Relaxed structures: amorphous Sb18Si6Se76

A learned potential made each cell by melting and quenching, and DFT then relaxed it at 0 K.

A cell of the glass, with its volume free (18 Sb, 76 Se and 6 Si atoms), relaxed in r2SCAN+rVV10:
100
Lattice="14.456 0 0 0 14.456 0 0 0 14.456" pbc="T T T"
Se 1.498 0.343 0.103
Se 4.715 13.116 0.319
Se 13.72 3.232 0.538
Se 6.878 7.582 0.585
Se 3.554 8.528 0.794
Se 9.467 12.731 0.829
Sb 4.635 6.107 0.863
Se 6.072 3.665 0.994
Se 1.33 7.894 0.983
Si 0.061 1.303 1.502
Se 9.371 0.447 1.704
Se 9.567 9.196 1.705
Se 9.77 6.88 1.886
Se 12.699 14.389 1.9
Sb 3.843 2.664 2.126
Se 2.252 11.353 2.15
Se 12.086 6.622 2.186
Se 13.446 10.511 2.29
Si 4.425 12.029 2.361
Se 10.002 3.523 2.504
Se 7.165 0.63 2.607
Se 2.913 5.051 2.589
Se 5.889 10.342 2.616
Sb 7.426 3.196 3.374
Se 1.084 1.846 3.499
Sb 7.754 11.844 3.73
Sb 0.861 9.366 3.83
Se 12.016 11.294 3.89
Sb 14.236 4.084 3.962
Se 9.162 9.64 4.012
Se 4.388 13.416 4.193
Sb 1.751 12.989 4.27
Sb 12.769 13.757 4.404
Se 6.87 6.093 4.55
Se 2.937 7.884 4.646
Se 4.856 2.586 4.665
Si 10.507 3.854 4.696
Se 13.551 7.672 4.866
Se 10.235 14.058 5.186
Se 12.424 2.751 5.274
Se 10.593 6.012 5.379
Sb 4.604 5.091 5.472
Se 4.517 9.366 5.456
Se 1.06 11.019 5.805
Se 8.876 2.889 6.039
Se 1.442 4.474 5.969
Se 6.932 11.821 6.241
Sb 8.325 5.424 6.65
Se 9.017 10.978 7.001
Se 0.006 1.062 7.131
Se 14.017 7.794 7.176
Si 10.247 12.938 7.215
Se 1.855 14.018 7.208
Se 3.746 1.016 7.31
Se 12.333 12.023 7.622
Se 5.587 4.16 7.745
Se 0.119 4.652 7.891
Se 11.822 8.028 7.965
Sb 4.576 9.159 8.098
Se 3.014 7.013 8.2
Se 2.896 11.016 8.704
Se 7.862 8.035 8.895
Se 9.541 14.249 8.871
Se 0.403 2.472 8.963
Se 4.84 0.26 9.18
Se 4.354 5.522 9.358
Sb 11.568 10.202 9.443
Se 9.758 4.735 9.639
Sb 12.332 0.004 9.723
Se 6.674 11.671 9.795
Se 14.05 10.052 10.207
Se 13.385 5.706 10.42
Si 8.74 6.611 10.426
Se 0.405 13.739 10.648
Sb 4.252 11.627 10.854
Se 4.061 1.572 11.102
Sb 7.196 9.509 11.077
Se 7.663 2.005 11.205
Se 11.016 12.81 11.264
Se 4.665 9.074 11.422
Se 12.102 2.105 11.546
Se 6.852 6.074 11.694
Se 10.28 7.64 11.714
Si 14.3 11.842 11.672
Sb 11.259 5.133 11.801
Se 0.592 5.267 12.031
Se 5.917 0.716 12.204
Sb 0.558 2.596 12.83
Sb 0.793 8.613 12.892
Se 1.538 11.14 13.035
Se 12.5 12.127 13.047
Se 8.789 2.841 13.063
Se 3.621 5.348 13.05
Se 10.67 1.472 13.324
Se 8.22 12.797 13.272
Se 12.764 8.765 13.626
Se 3.1 3.091 13.655
Se 7.91 5.93 13.811
Se 6.27 11.626 13.806
Se 12.9 6.51 14.435

A cell of the glass, with its volume free (18 Sb, 76 Se and 6 Si atoms), relaxed in r2SCAN+rVV10:
100
Lattice="14.4041 0 0 0 14.4041 0 0 0 14.4041" pbc="T T T"
Se 14.396 2.327 0.172
Se 8.219 0.332 0.264
Se 4.292 1.592 0.321
Se 13.266 13.302 0.429
Se 3.449 4.824 0.492
Se 2.775 7.133 0.512
Sb 10.048 4.878 0.565
Si 3.402 11.846 0.617
Se 13.505 5.491 0.677
Se 11.237 10.056 1.003
Se 1.938 10.191 1.043
Se 7.805 6.101 1.245
Se 5.627 11.601 1.181
Sb 6.795 2.248 1.294
Se 2.586 13.579 1.873
Se 11.726 6.297 1.98
Se 1.091 2.69 2.208
Se 9.706 3.116 2.494
Se 14.08 8.436 2.809
Sb 0.572 12.181 2.786
Se 4.588 5.062 3.03
Sb 1.946 7.091 3.047
Se 11.213 13.128 2.958
Se 8.741 8.801 3.249
Sb 7.81 13.369 3.252
Se 6.199 1.005 3.483
Sb 8.133 4.969 3.57
Se 3.505 9.061 3.671
Se 13.871 2.037 3.768
Se 11.668 11.146 4.209
Se 9.791 6.914 4.348
Se 0.592 0.067 4.493
Se 3.955 3.386 4.486
Se 9.886 14.365 4.47
Se 9.522 10.351 4.832
Se 13.593 5.519 5.139
Se 13.716 7.891 5.064
Se 6.48 12.207 5.3
Sb 6.277 7.095 5.361
Se 1.18 11.469 5.422
Se 1.972 3.847 5.717
Se 11.448 4.818 5.772
Se 3.963 8.169 5.805
Sb 13.51 12.886 6.202
Se 4.292 0.748 6.454
Se 8.048 0.932 6.835
Se 6.163 4.895 6.889
Se 7.306 8.668 7.076
Si 7.431 13.14 7.149
Sb 3.956 12.641 7.178
Se 11.826 1.018 7.516
Se 8.412 4.779 7.475
Se 1.562 6.936 7.637
Se 2.77 4.837 7.682
Se 9.475 12.277 7.781
Si 9.86 0.141 8.056
Se 11.565 5.481 8.088
Se 10.869 7.655 8.214
Se 12.662 10.875 8.183
Se 0.342 9.799 8.335
Se 0.434 14.244 8.273
Se 3.786 1.924 8.419
Se 5.98 12.732 8.854
Sb 8.299 7.074 8.952
Se 2.296 13.159 9.214
Se 5.743 2.727 9.427
Se 5.827 6.488 9.835
Si 0.938 6.589 9.778
Se 4.087 9.763 9.798
Sb 12.844 13.162 9.917
Se 14.164 4.68 10.224
Se 9.363 0.43 10.277
Se 7.984 9.376 10.326
Sb 10.44 2.767 10.404
Se 0.028 8.617 10.379
Si 5.869 8.601 10.701
Se 2.769 6.318 11.113
Se 6.024 1.432 11.417
Se 9.167 6.092 11.398
Se 0.185 12.011 11.354
Se 13.497 1.256 11.501
Se 2.525 2.382 11.484
Se 8.399 3.898 11.598
Se 11.319 8.913 11.678
Se 7.493 12.015 12.001
Se 11.058 12.171 12.105
Sb 3.082 9.585 12.18
Se 11.907 6.702 12.298
Sb 1.272 4.552 12.362
Se 11.624 2.172 12.666
Si 4.45 2.539 12.662
Se 3.435 12.229 12.745
Se 5.412 8.677 12.937
Se 5.062 4.761 13.106
Sb 0.678 0.023 13.348
Se 13.965 7.193 13.503
Sb 12.967 11.01 13.508
Se 9.169 11.482 13.598
Sb 9.727 8.831 13.737
Sb 6.083 13.436 13.7

A cell of the glass, with its volume free (18 Sb, 76 Se and 6 Si atoms), relaxed in r2SCAN+rVV10:
100
Lattice="14.302 0 0 0 14.302 0 0 0 14.302" pbc="T T T"
Se 6.15 12.025 0.192
Se 7.432 8.531 0.31
Se 10.023 11.178 0.253
Si 8.254 12.604 0.338
Se 0.364 3.49 0.685
Sb 7.954 6.003 0.751
Se 0.175 7.282 0.907
Se 3.393 8.853 0.861
Se 2.748 1.017 1.028
Se 10.741 6.507 1.057
Se 3.237 5.071 1.549
Sb 0.892 13.315 1.471
Se 11.704 2.302 1.57
Sb 5.983 0.337 1.713
Si 2.265 7.073 1.815
Se 8.616 14.202 1.884
Se 9.613 3.291 2.005
Se 13.356 11.317 1.992
Se 11.064 8.583 2.311
Se 5.626 6.552 2.84
Se 6.623 9.988 2.969
Se 6.331 2.684 3.174
Se 10.306 5.163 3.213
Se 14.217 0.767 3.538
Se 2.412 12.135 3.466
Sb 11.737 12.988 3.866
Se 7.174 7.937 3.98
Se 2.087 7.476 4.055
Se 12.225 7.768 4.12
Sb 0.404 10.473 4.063
Se 9.906 11.158 4.343
Se 3.16 1.614 4.367
Sb 3.797 5.527 4.419
Se 0.07 4.683 4.556
Se 5.498 11.181 4.725
Se 9.469 1.793 5.16
Sb 5.599 1.401 5.265
Sb 12.85 2.666 5.25
Sb 1.534 14.054 5.315
Se 13.372 12.024 5.722
Se 10.551 7.71 5.904
Se 10.921 0.131 6.132
Sb 8.626 12.485 6.153
Se 6.6 5.42 6.37
Se 2.552 10.137 6.48
Se 6.914 10.446 6.461
Se 4.693 6.751 6.629
Se 0.471 5.565 6.712
Se 9.274 3.375 6.856
Sb 2.171 3.473 7.012
Se 11.42 4.428 6.986
Se 5.817 3.293 7.096
Se 0.09 1.771 7.24
Se 12.179 8.733 7.314
Se 3.567 12.074 7.397
Se 3.566 1.105 8.154
Se 8.399 8.33 8.184
Se 0.916 9.861 8.157
Se 9.963 12.046 8.386
Sb 5.104 10.602 8.942
Se 10.798 1.058 9.373
Sb 12.371 3.213 9.374
Se 12.201 7.74 9.392
Se 13.288 12.76 9.383
Se 2.489 4.321 9.483
Se 6.368 12.841 9.48
Se 13.84 5.832 9.744
Se 2.152 8.744 9.806
Sb 9.86 9.838 9.757
Se 7.95 6.765 9.936
Se 5.617 6.797 10.016
Se 3.657 2.307 10.111
Se 7.312 2.068 10.382
Se 0.855 13.586 10.626
Se 10.408 4.325 10.791
Si 9.569 2.209 10.867
Se 3.325 10.449 11.005
Se 11.85 12.329 11.184
Se 4.996 13.695 11.252
Se 7.996 10.325 11.552
Se 13.413 2.26 11.872
Se 13.751 6.075 12.045
Si 6.686 0.685 12.105
Se 2.734 6.683 12.156
Se 13.283 10.738 12.215
Sb 5.095 7.738 12.445
Se 8.644 13.669 12.403
Sb 1.383 3.399 12.623
Se 7.902 5.081 12.631
Si 0.295 12.569 12.641
Se 10.802 7.984 12.937
Se 2.558 1 13.033
Se 9.86 1.35 12.991
Si 9.133 9.389 13.335
Se 5.662 5.299 13.441
Sb 1.473 8.638 13.393
Sb 12.398 3.854 13.801
Se 6.144 1.915 13.908
Se 2.102 11.92 13.857
Se 13.395 14.01 13.952

A cell of the glass, with its volume free (18 Sb, 76 Se and 6 Si atoms), relaxed in r2SCAN+rVV10:
100
Lattice="14.3961 0 0 0 14.3961 0 0 0 14.3961" pbc="T T T"
Se 11.338 4.384 0.081
Se 5.112 0.729 0.166
Sb 8.917 7.031 0.182
Se 0.61 11.763 0.259
Se 12.706 6.278 0.428
Se 4.141 11.927 0.492
Se 6.338 6.616 0.571
Se 8.055 12.682 0.576
Se 11.79 13.139 0.567
Se 2.862 3.035 0.724
Se 12.29 2.387 0.925
Se 0.918 4.412 0.92
Si 2.405 10.587 1.04
Sb 10.613 10.31 1.583
Sb 7.091 0.347 1.837
Se 9.014 4.079 2.098
Se 4.365 4.118 2.166
Se 13.005 9.737 2.417
Se 9.599 8.004 2.521
Se 2.459 0.093 2.701
Se 5.777 7.477 2.717
Se 6.26 9.707 2.747
Sb 10.439 2.041 2.796
Sb 12.648 7.236 2.987
Se 0.925 7.192 3.143
Se 0.687 4.851 3.244
Se 2.261 10.228 3.256
Se 5.996 13.037 3.457
Se 9.918 11.743 3.709
Se 11.715 13.308 3.851
Se 7.739 3.435 4.02
Sb 1.275 12.535 4.113
Se 13.738 2.048 4.199
Se 3.484 3.43 4.221
Si 4.13 14.163 4.179
Se 11.761 3.284 4.694
Se 4.956 1.753 5.048
Se 4.96 8.97 5.545
Se 8.593 4.97 5.592
Se 6.768 6.428 5.573
Sb 7.648 9.021 5.621
Se 3.284 12.754 5.767
Se 10.69 8.669 6.031
Se 13.847 10.796 6.133
Se 12.006 13.575 6.139
Se 0.199 1.368 6.255
Sb 1.256 8.362 6.259
Se 8.033 11.824 6.333
Se 13.758 6.578 6.546
Se 2.908 6.317 6.835
Se 10.304 0.681 6.983
Se 1.549 3.237 6.987
Sb 10.379 11.015 7.304
Se 6.447 0.254 7.375
Se 4.583 7.754 7.591
Sb 12.2 7.938 8.062
Se 7.634 8.379 8.195
Si 0.231 11.166 8.205
Sb 4.133 0.796 8.401
Se 1.122 13.258 8.482
Se 10.678 5.914 8.598
Se 4.938 11.21 8.618
Se 1.538 9.382 8.728
Se 7.111 3.157 8.793
Sb 7.269 12.515 8.754
Se 12.819 2.849 8.893
Se 10.001 13.923 8.979
Si 0.628 3.536 9.079
Se 4.773 3.209 9.197
Se 8.938 9.954 9.344
Sb 13.197 13.944 9.555
Se 12.789 11.292 9.651
Se 7.522 5.249 9.769
Se 0.756 5.678 9.855
Se 1.77 2.315 10.624
Si 4.591 12.051 10.684
Se 3.817 7.162 10.845
Se 4.701 14.341 10.83
Se 12.249 3.261 11.129
Sb 11.24 5.728 11.077
Se 5.958 7.931 11.249
Se 2.628 11.2 11.438
Se 8.761 5.01 11.758
Se 10.031 12.357 11.916
Se 7.779 1.178 12.031
Se 14.113 8.676 11.994
Se 6.445 11.783 12.017
Se 13.803 14.282 11.999
Sb 1.393 4.505 12.127
Se 3.828 5.338 12.408
Sb 12.544 11.897 12.659
Se 11.972 9.139 12.755
Se 8.638 9.184 13.162
Sb 2.402 13.079 13.241
Se 6.228 2.369 13.287
Sb 6.048 9.535 13.335
Se 9.706 1.405 13.42
Se 0.799 7.584 13.845
Si 9.833 13.557 13.851
Se 2.872 8.643 14.297

A cell of the glass, with its volume free (18 Sb, 76 Se and 6 Si atoms), relaxed in r2SCAN+rVV10:
100
Lattice="14.5087 0 0 0 14.5087 0 0 0 14.5087" pbc="T T T"
Se 3.541 0.365 0.121
Se 9.581 11.933 0.104
Se 4.495 6.332 0.216
Se 0.327 13.749 0.415
Se 6.992 9.334 0.517
Se 8.488 1.313 0.57
Se 11.63 5.74 0.588
Sb 10.586 14.211 0.912
Sb 13.761 9.762 1.062
Se 2.008 3.63 1.179
Se 13.066 12.498 1.281
Se 0.382 7.218 1.427
Se 6.127 12.703 1.355
Si 3.416 1.913 1.785
Si 3.79 4.899 1.801
Sb 2.452 13.211 1.835
Si 8.181 11.918 1.902
Se 11.923 2.327 2.037
Sb 5.561 7.821 2.099
Se 5.277 3.182 2.216
Se 11.515 9.389 2.324
Se 3.653 9.657 2.267
Se 8.367 6.152 2.385
Sb 7.056 0.363 2.495
Se 8.134 9.759 2.617
Se 14.119 2.056 2.916
Sb 10.994 5.985 3.117
Sb 1.902 8.142 3.331
Se 0.462 10.522 3.384
Se 8.959 13.362 3.524
Se 2.851 0.632 3.582
Se 10.719 3.411 3.721
Se 13.78 5.713 3.766
Se 3.471 5.941 3.8
Sb 12.263 10.56 4.567
Sb 7.189 5.695 4.718
Se 13.945 1.414 5.115
Se 7.655 2.248 5.21
Se 0.226 13.604 5.167
Se 3.569 11.647 5.311
Se 6.845 8.196 5.45
Se 9.754 10.679 5.352
Se 13.167 4.302 5.566
Se 5.518 1.751 5.967
Se 9.432 5.339 6.021
Se 12.782 12.726 6.002
Se 2.308 8.238 6.058
Se 12.848 8.658 6.146
Se 1.766 10.44 6.27
Se 6.021 13.915 6.251
Sb 10.294 8.617 6.873
Se 0.445 4.606 7.1
Se 4.123 13.03 7.22
Se 5.637 5.084 7.327
Sb 8.505 3.38 7.538
Se 11.022 2.647 7.59
Sb 5.702 7.634 7.704
Se 9.963 13.465 7.942
Se 7.224 10.915 8.025
Se 14.401 6.567 8.231
Se 14.14 0.763 8.458
Se 3.255 2.36 8.845
Se 10.691 9.888 9.138
Sb 7.658 13.421 9.141
Se 7.854 7.506 9.258
Sb 10.804 0.854 9.481
Si 8.446 9.719 9.487
Se 1.717 12.42 9.616
Se 10.817 6.563 9.74
Se 3.255 6.055 9.779
Se 14.315 9.267 9.9
Sb 0.877 2.728 9.956
Sb 4.904 3.975 10.031
Se 9.806 4.449 10.101
Se 13.141 5.991 10.162
Si 0.168 14.011 10.243
Se 8.442 1.443 10.326
Se 4.424 10.706 10.59
Se 4.301 14.194 10.888
Si 0.393 11.154 10.982
Se 13.118 12.584 11.137
Se 8.392 12.686 11.527
Se 5.132 8.769 11.65
Se 8.025 10.34 11.662
Se 0.968 0.93 11.822
Se 3.228 7.306 11.751
Se 5.766 1.202 12.005
Se 12.353 3.67 11.972
Se 1.23 4.71 12.033
Se 8.556 4.777 12.243
Sb 14.434 8.109 12.207
Se 4.323 12.313 12.347
Se 4.412 3.003 12.558
Se 8.44 6.992 12.74
Se 12.097 9.133 13.043
Se 1.216 10.38 12.966
Se 11.633 0.311 13.077
Se 10.732 2.495 13.148
Se 14.238 3.695 13.477
Sb 10.286 7.845 14.504

A cell of the glass, with its volume free (18 Sb, 76 Se and 6 Si atoms), relaxed in r2SCAN+rVV10:
100
Lattice="14.5352 0 0 0 14.5352 0 0 0 14.5352" pbc="T T T"
Se 4.672 5.556 0.166
Se 6.18 0.646 0.36
Se 0.451 10.964 0.429
Sb 12.282 13.463 0.539
Se 3.007 0.404 0.617
Se 9.751 13.173 1.025
Se 0.698 0.355 1.163
Se 8.608 9.454 1.378
Sb 12.527 3.395 1.544
Se 13.027 11.251 1.758
Se 7.924 5.621 2.063
Se 6.646 13.521 2.109
Se 5.413 10.372 2.222
Sb 10.128 7.012 2.323
Se 14.49 4.879 2.498
Se 5.004 8.069 2.501
Se 3.44 11.358 2.912
Sb 7.092 2.449 3.126
Se 12.95 1.421 3.3
Se 4.835 3.827 3.432
Sb 2.591 8.604 3.383
Si 8.957 10.075 3.54
Se 9.434 0.516 3.698
Se 5.617 0.299 3.76
Se 11.035 4.912 3.846
Se 13.284 7.939 3.835
Se 10.844 11.324 4.022
Si 13.155 5.653 4.157
Se 7.182 11.482 4.152
Se 2.497 5.99 4.309
Se 1.483 13.903 4.431
Se 8.812 8.137 4.615
Se 11.143 1.679 4.778
Se 7.826 3.364 5.433
Sb 9.196 12.911 5.416
Si 5.713 4.185 5.482
Se 13.972 13.626 5.592
Se 3.391 9.124 5.811
Se 5.886 6.398 6.048
Si 3.664 6.857 6.014
Se 12.35 8.531 5.958
Se 13.274 10.835 6.018
Se 2.95 12.885 5.951
Se 13.628 5.084 6.321
Se 6.882 14.35 6.716
Sb 0.254 7.357 6.928
Se 9.769 6.055 7.036
Se 4.855 2.9 7.168
Se 11.042 14.056 7.194
Sb 2.331 3.447 7.287
Sb 6.068 11.486 7.422
Se 8.6 10.99 7.481
Se 0.512 10.52 7.622
Se 2.627 14.422 7.728
Se 10.276 3.878 7.849
Se 2.652 6.081 7.963
Se 13.733 1.782 8.224
Sb 0.102 13.855 8.217
Se 8.294 0.553 8.41
Se 5.645 8.978 8.689
Se 8.355 6.395 8.87
Se 11.334 12.626 9.018
Se 13.9 7.318 9.403
Se 3.572 9.87 9.402
Sb 13.496 9.856 9.637
Se 11.441 4.578 9.702
Se 2.629 2.808 9.771
Se 6.021 12.503 9.846
Sb 8.757 12.453 9.817
Se 6.882 1.334 10.245
Sb 0.168 2.439 10.535
Se 9.897 6.236 10.64
Se 8.999 10.049 10.846
Se 4.607 6.253 10.899
Se 8.101 3.21 10.978
Sb 2.595 7.955 11.019
Se 0.851 10.695 11.316
Se 0.596 14.463 11.306
Sb 6.445 9.837 11.393
Se 2.956 14.267 11.432
Se 10.022 2.624 12.217
Se 9.05 13.669 12.223
Se 1.588 5.183 12.389
Se 12.352 12.4 12.604
Sb 6.444 13.777 12.721
Si 5.089 7.048 12.968
Se 7.243 7.758 12.992
Se 12.489 8.857 13.014
Si 13.833 10.708 13.023
Se 13.937 5.44 13.301
Se 3.639 8.819 13.259
Se 3.107 13.232 13.516
Se 3.106 4.029 13.76
Sb 9.37 11.247 13.867
Se 6.694 11.435 13.868
Sb 8.562 4.879 14.174
Se 10.823 6.005 14.272
Se 14.213 2.065 14.416
Se 13.927 7.512 14.369
Se 9.378 2.331 14.462
